Relaxed structures from a DFT study of gaseous Ir(Me-amd)(CO); name: carbonyl(N,N'-dimethylacetamidinato)iridium

They can include metastable forms and fragments. An ion may have rearranged or come apart. Learned potentials proposed many of the starting structures.

The neutral form of Ir(Me-amd)(CO) (5 C, 9 H, 1 Ir, 2 N and 1 O atoms, singlet), relaxed in ωB97X-D3(BJ):
18
pbc="F F F"
Ir -1.256 1.677 0.007
C 0.724 0.61 -2.505
N 0.203 0.699 -1.165
C 0.414 -0.176 -0.199
C 1.278 -1.401 -0.272
N -0.283 0.2 0.874
C -0.616 -0.561 2.048
H -0.075 0.347 -3.222
H 1.52 -0.147 -2.599
H 1.143 1.58 -2.817
H 1.529 -1.769 0.731
H 2.213 -1.183 -0.807
H 0.752 -2.202 -0.816
H 0.169 -1.298 2.278
H -0.706 0.118 2.909
H -1.576 -1.095 1.931
C -2.377 2.176 1.361
O -3.056 2.424 2.263

The cation of Ir(Me-amd)(CO) (5 C, 9 H, 1 Ir, 2 N and 1 O atoms, charge +1, doublet), relaxed in ωB97X-D3(BJ):
18
pbc="F F F"
Ir -0.829 1.79 -0.467
C 1.37 0.12 -2.346
N 0.513 0.378 -1.205
C 0.347 -0.367 -0.153
C 0.942 -1.678 0.224
N -0.553 0.316 0.65
C -1.115 -0.146 1.905
H 0.763 0.127 -3.264
H 1.882 -0.847 -2.263
H 2.122 0.919 -2.423
H 1.567 -1.555 1.123
H 1.561 -2.088 -0.582
H 0.143 -2.397 0.463
H -0.313 -0.51 2.565
H -1.626 0.687 2.401
H -1.841 -0.956 1.726
C -2.09 2.809 0.518
O -2.844 3.396 1.127

The anion of Ir(Me-amd)(CO) (5 C, 9 H, 1 Ir, 2 N and 1 O atoms, charge -1, doublet), relaxed in ωB97X-D3(BJ):
18
pbc="F F F"
Ir -1.074 2.235 -0.827
C 0.874 0.146 -2.042
N 0.093 0.495 -0.876
C 0.109 -0.313 0.21
C 0.966 -1.573 0.138
N -0.597 0.015 1.248
C -0.606 -0.823 2.422
H 0.578 -0.821 -2.502
H 1.966 0.092 -1.846
H 0.727 0.92 -2.809
H 0.921 -2.161 1.062
H 2.02 -1.313 -0.054
H 0.638 -2.215 -0.695
H 0.39 -0.941 2.902
H -1.263 -0.366 3.181
H -1 -1.848 2.244
C -2.052 3.743 -0.865
O -2.692 4.729 -0.893
